Relaxed surfaces of ScNbNi6 (P63/mmc)

Miller indices refer to the conventional cell with roughly a = 5.2 Å, c = 8.4 Å. A slab's termination, or an adsorbate's site, needn't be the most stable one. Unless it was free, the lattice is the bulk crystal's, which may come from another functional.

A (0001) slab (2 Nb, 12 Ni and 2 Sc atoms), relaxed in RPBE with the first 8 atoms held:
16
Lattice="5.2595 0 0 -2.6298 4.5549 0 0 0 21.3538" pbc="T T F"
Sc 0 0 9.601
Ni 2.63 0 9.601
Ni -1.315 2.277 9.601
Ni 1.315 2.277 9.601
Ni 1.394 0.805 11.753
Ni 3.865 0.805 11.753
Ni 2.63 2.945 11.753
Nb 0 3.037 11.753
Ni 0 1.528 7.49
Nb 2.63 1.518 7.55
Ni -1.306 3.791 7.49
Ni 1.306 3.791 7.49
Ni -1.278 2.299 13.806
Ni 1.278 2.299 13.806
Ni 0 4.512 13.806
Sc 0 0 13.953

A (0001) slab (2 Nb, 12 Ni and 2 Sc atoms), relaxed in RPBE with the first 8 atoms held:
16
Lattice="5.2595 0 0 -2.6298 4.5549 0 0 0 21.3538" pbc="T T F"
Ni 0 1.528 6.24
Ni -1.306 3.791 6.24
Ni 1.306 3.791 6.24
Nb 2.63 1.518 6.3
Sc 0 0 8.351
Ni 2.63 0 8.351
Ni -1.315 2.277 8.351
Ni 1.315 2.277 8.351
Ni 1.38 0.797 10.496
Ni 3.88 0.797 10.496
Ni 2.63 2.962 10.496
Nb 0 3.037 10.595
Ni -1.292 2.29 12.592
Ni 1.292 2.29 12.592
Ni 0 4.529 12.592
Sc 0 0 12.699

A (0001) slab (2 Nb, 12 Ni and 2 Sc atoms), relaxed in RPBE with the first 8 atoms held:
16
Lattice="5.2595 0 0 -2.6298 4.5549 0 0 0 21.3538" pbc="T T F"
Sc 0 0 6.151
Ni -1.278 2.299 6.298
Ni 1.278 2.299 6.298
Ni 0 4.512 6.298
Ni 1.394 0.805 8.351
Ni 3.865 0.805 8.351
Ni 2.63 2.945 8.351
Nb 0 3.037 8.351
Sc 0 0 10.472
Ni 2.63 0.007 10.544
Ni 1.321 2.274 10.544
Ni 3.938 2.274 10.544
Ni 0 1.52 12.622
Nb 2.63 1.518 12.592
Ni -1.313 3.795 12.622
Ni 1.313 3.795 12.622

A (0001) slab with H added as an adsorbate (1 H, 6 Nb, 36 Ni and 6 Sc atoms), relaxed in RPBE with the first 24 atoms held:
49
Lattice="0 9.1098 0 -7.8893 4.5549 0 0 0 21.3538" pbc="T T F"
Ni 0 1.528 6.24
Ni -6.566 3.791 6.24
Ni -3.953 3.791 6.24
Ni -1.306 3.791 6.24
Ni -2.63 6.083 6.24
Ni -6.583 8.346 6.24
Ni -3.936 8.346 6.24
Ni -1.324 8.346 6.24
Ni -5.26 10.638 6.24
Nb -2.63 1.518 6.3
Nb -5.26 6.073 6.3
Nb 0 6.073 6.3
Sc 0 0 8.351
Ni -3.945 2.277 8.351
Ni -1.315 2.277 8.351
Ni -5.26 4.555 8.351
Sc -2.63 4.555 8.351
Ni 0 4.555 8.351
Ni -6.574 6.832 8.351
Ni -3.945 6.832 8.351
Ni -1.315 6.832 8.351
Sc -5.26 9.11 8.351
Ni -2.63 9.11 8.351
Ni -6.574 11.387 8.351
Ni -1.383 0.798 10.495
Nb -5.26 3.037 10.544
Ni -2.634 2.961 10.503
Ni -6.507 5.348 10.503
Ni -4.012 5.348 10.503
Ni -1.247 5.353 10.495
Ni -5.26 7.513 10.495
Ni -6.637 9.91 10.503
Ni -3.882 9.91 10.503
Ni -7.885 12.071 10.503
Nb 0 3.037 10.6
Nb -2.63 7.591 10.6
Ni -3.976 2.296 12.591
Ni -1.297 2.299 12.596
Ni -5.26 4.518 12.591
Ni -6.602 6.837 12.596
Ni -3.917 6.837 12.596
Ni -1.333 6.854 12.596
Ni -7.88 9.083 12.596
Ni -2.64 9.083 12.596
Ni -6.543 11.406 12.591
Sc -0.026 0.015 12.689
Sc -2.604 4.57 12.689
Sc -5.26 9.08 12.689
H -5.26 3.037 13.518

A (0001) slab with H added as an adsorbate (1 H, 6 Nb, 36 Ni and 6 Sc atoms), relaxed in RPBE with the first 24 atoms held:
49
Lattice="0 9.1098 0 -7.8893 4.5549 0 0 0 21.3538" pbc="T T F"
Ni 0 1.528 6.24
Ni -6.566 3.791 6.24
Ni -3.953 3.791 6.24
Ni -1.306 3.791 6.24
Ni -2.63 6.083 6.24
Ni -6.583 8.346 6.24
Ni -3.936 8.346 6.24
Ni -1.324 8.346 6.24
Ni -5.26 10.638 6.24
Nb -2.63 1.518 6.3
Nb -5.26 6.073 6.3
Nb 0 6.073 6.3
Sc 0 0 8.351
Ni -3.945 2.277 8.351
Ni -1.315 2.277 8.351
Ni -5.26 4.555 8.351
Sc -2.63 4.555 8.351
Ni 0 4.555 8.351
Ni -6.574 6.832 8.351
Ni -3.945 6.832 8.351
Ni -1.315 6.832 8.351
Sc -5.26 9.11 8.351
Ni -2.63 9.11 8.351
Ni -6.574 11.387 8.351
Ni -2.635 2.961 10.493
Ni -1.235 5.343 10.515
Ni -6.509 5.369 10.515
Ni -4.012 5.354 10.495
Ni -5.26 7.522 10.496
Ni -6.635 9.903 10.496
Ni -3.88 9.906 10.494
Ni -1.383 9.902 10.493
Ni -7.888 12.068 10.495
Nb -5.261 3.039 10.597
Nb -0.002 3.035 10.562
Nb -2.628 7.589 10.597
Ni -3.97 2.298 12.595
Ni -1.32 2.275 12.552
Ni -5.27 4.531 12.595
Ni -0.002 4.529 12.6
Ni -6.598 6.844 12.6
Ni -1.341 6.835 12.595
Ni -3.918 6.85 12.591
Ni -2.625 9.077 12.595
Ni -6.546 11.401 12.591
Sc -2.654 4.563 12.694
Sc -5.241 9.121 12.691
Sc -0.005 9.085 12.694
H -7.055 8.073 13.628

A (0001) slab with H added as an adsorbate (1 H, 6 Nb, 36 Ni and 6 Sc atoms), relaxed in RPBE with the first 24 atoms held:
49
Lattice="0 9.1098 0 -7.8893 4.5549 0 0 0 21.3538" pbc="T T F"
Sc 0 0 6.151
Sc -2.63 4.555 6.151
Sc -5.26 9.11 6.151
Ni -3.982 2.299 6.298
Ni -1.278 2.299 6.298
Ni -5.26 4.512 6.298
Ni 0 4.512 6.298
Ni -6.611 6.854 6.298
Ni -3.908 6.854 6.298
Ni -1.352 6.854 6.298
Ni -2.63 9.067 6.298
Ni -6.537 11.409 6.298
Ni -1.394 0.805 8.351
Ni -2.63 2.945 8.351
Nb -5.26 3.037 8.351
Nb 0 3.037 8.351
Ni -6.495 5.36 8.351
Ni -4.024 5.36 8.351
Ni -1.236 5.36 8.351
Ni -5.26 7.5 8.351
Ni 0 7.5 8.351
Nb -2.63 7.591 8.351
Ni -6.654 9.915 8.351
Ni -3.865 9.915 8.351
Sc 0 0 10.475
Ni -3.942 2.276 10.542
Ni -1.316 2.272 10.548
Ni -5.263 4.559 10.548
Sc -2.63 4.555 10.481
Ni 0 4.558 10.542
Ni -6.573 6.827 10.548
Ni -3.947 6.831 10.542
Ni -1.309 6.834 10.548
Sc -5.26 9.11 10.481
Ni -2.626 9.114 10.548
Ni -6.58 11.389 10.548
Nb -2.662 1.537 12.576
Ni -3.952 3.803 12.632
Ni -1.317 3.786 12.632
Nb 0 6.036 12.576
Nb -5.228 6.092 12.576
Ni -2.62 6.076 12.632
Ni -6.572 8.341 12.632
Ni -3.938 8.357 12.632
Ni -5.269 10.631 12.632
Ni 0 1.519 12.654
Ni -6.574 3.795 12.654
Ni -1.316 8.35 12.654
H 0 0 13.476

A (0001) slab with CO added as an adsorbate (1 C, 6 Nb, 36 Ni, 1 O and 6 Sc atoms), relaxed in RPBE with the first 24 atoms held:
50
Lattice="0 9.1098 0 -7.8893 4.5549 0 0 0 21.3538" pbc="T T F"
Ni 0 1.528 6.24
Ni -6.566 3.791 6.24
Ni -3.953 3.791 6.24
Ni -1.306 3.791 6.24
Ni -2.63 6.083 6.24
Ni -6.583 8.346 6.24
Ni -3.936 8.346 6.24
Ni -1.324 8.346 6.24
Ni -5.26 10.638 6.24
Nb -2.63 1.518 6.3
Nb -5.26 6.073 6.3
Nb 0 6.073 6.3
Sc 0 0 8.351
Ni -3.945 2.277 8.351
Ni -1.315 2.277 8.351
Ni -5.26 4.555 8.351
Sc -2.63 4.555 8.351
Ni 0 4.555 8.351
Ni -6.574 6.832 8.351
Ni -3.945 6.832 8.351
Ni -1.315 6.832 8.351
Sc -5.26 9.11 8.351
Ni -2.63 9.11 8.351
Ni -6.574 11.387 8.351
Ni -1.39 0.802 10.5
Nb -5.26 3.037 10.502
Ni -2.643 2.968 10.509
Ni -6.509 5.337 10.509
Ni -4.01 5.337 10.509
Ni -1.24 5.357 10.5
Ni -5.26 7.505 10.5
Ni -6.627 9.914 10.509
Ni -3.892 9.914 10.509
Ni -7.877 12.078 10.509
Nb 0 3.037 10.589
Nb -2.63 7.591 10.589
Ni -3.971 2.293 12.596
Ni -1.299 2.312 12.595
Ni -5.26 4.524 12.596
Ni -6.612 6.829 12.595
Ni -3.907 6.829 12.595
Ni -1.331 6.866 12.595
Ni -7.868 9.079 12.595
Ni -2.651 9.079 12.595
Ni -6.548 11.402 12.596
Sc -0.056 0.032 12.699
Sc -2.574 4.587 12.699
Sc -5.26 9.046 12.699
C -5.26 3.037 13.876
O -5.26 3.037 15.084

A (0001) slab with CO added as an adsorbate (1 C, 6 Nb, 36 Ni, 1 O and 6 Sc atoms), relaxed in RPBE with the first 24 atoms held:
50
Lattice="0 9.1098 0 -7.8893 4.5549 0 0 0 21.3538" pbc="T T F"
Sc 0 0 6.151
Sc -2.63 4.555 6.151
Sc -5.26 9.11 6.151
Ni -3.982 2.299 6.298
Ni -1.278 2.299 6.298
Ni -5.26 4.512 6.298
Ni 0 4.512 6.298
Ni -6.611 6.854 6.298
Ni -3.908 6.854 6.298
Ni -1.352 6.854 6.298
Ni -2.63 9.067 6.298
Ni -6.537 11.409 6.298
Ni -1.394 0.805 8.351
Ni -2.63 2.945 8.351
Nb -5.26 3.037 8.351
Nb 0 3.037 8.351
Ni -6.495 5.36 8.351
Ni -4.024 5.36 8.351
Ni -1.236 5.36 8.351
Ni -5.26 7.5 8.351
Ni 0 7.5 8.351
Nb -2.63 7.591 8.351
Ni -6.654 9.915 8.351
Ni -3.865 9.915 8.351
Sc 0 0 10.454
Ni -3.946 2.279 10.548
Sc -2.63 4.556 10.477
Ni -0.001 4.553 10.549
Ni -3.944 6.834 10.548
Sc -5.26 9.11 10.476
Ni -1.318 2.265 10.557
Ni -5.27 4.565 10.557
Ni -6.572 6.82 10.557
Ni -1.302 6.837 10.557
Ni -2.621 9.12 10.557
Ni -6.588 11.392 10.557
Nb -2.688 1.552 12.578
Ni -3.959 3.811 12.638
Ni -1.321 3.777 12.64
Nb -0.001 6.006 12.579
Nb -5.201 6.107 12.579
Ni -2.61 6.079 12.639
Ni -6.57 8.332 12.64
Ni -3.933 8.365 12.639
Ni -5.28 10.633 12.639
Ni 0.001 1.507 12.684
Ni -1.306 8.358 12.684
Ni -6.585 12.911 12.684
C -7.888 4.553 13.954
O 0 9.108 15.154

A (0001) slab with CO added as an adsorbate (1 C, 6 Nb, 36 Ni, 1 O and 6 Sc atoms), relaxed in RPBE with the first 24 atoms held:
50
Lattice="0 9.1098 0 -7.8893 4.5549 0 0 0 21.3538" pbc="T T F"
Ni 0 1.528 6.24
Ni -6.566 3.791 6.24
Ni -3.953 3.791 6.24
Ni -1.306 3.791 6.24
Ni -2.63 6.083 6.24
Ni -6.583 8.346 6.24
Ni -3.936 8.346 6.24
Ni -1.324 8.346 6.24
Ni -5.26 10.638 6.24
Nb -2.63 1.518 6.3
Nb -5.26 6.073 6.3
Nb 0 6.073 6.3
Sc 0 0 8.351
Ni -3.945 2.277 8.351
Ni -1.315 2.277 8.351
Ni -5.26 4.555 8.351
Sc -2.63 4.555 8.351
Ni 0 4.555 8.351
Ni -6.574 6.832 8.351
Ni -3.945 6.832 8.351
Ni -1.315 6.832 8.351
Sc -5.26 9.11 8.351
Ni -2.63 9.11 8.351
Ni -6.574 11.387 8.351
Ni -2.626 2.951 10.496
Ni -6.519 5.369 10.523
Ni -4.017 5.356 10.5
Ni -1.239 5.353 10.496
Ni -5.279 7.517 10.524
Ni -6.628 9.907 10.497
Ni -3.88 9.896 10.494
Ni -1.375 9.896 10.497
Ni -7.88 12.077 10.494
Nb -5.253 3.039 10.597
Nb -0.003 3.038 10.57
Nb -2.629 7.585 10.597
Ni -3.946 2.283 12.586
Ni -1.292 2.278 12.557
Ni -5.24 4.503 12.6
Ni -3.89 6.842 12.6
Ni -1.32 6.831 12.586
Ni -7.878 9.09 12.557
Ni -2.606 9.084 12.59
Ni -6.54 11.38 12.59
Sc -2.631 4.556 12.693
Ni -6.487 6.782 12.718
Sc -5.227 9.11 12.706
Sc -7.873 13.636 12.706
C -6.13 6.575 14.427
O -5.984 6.491 15.585
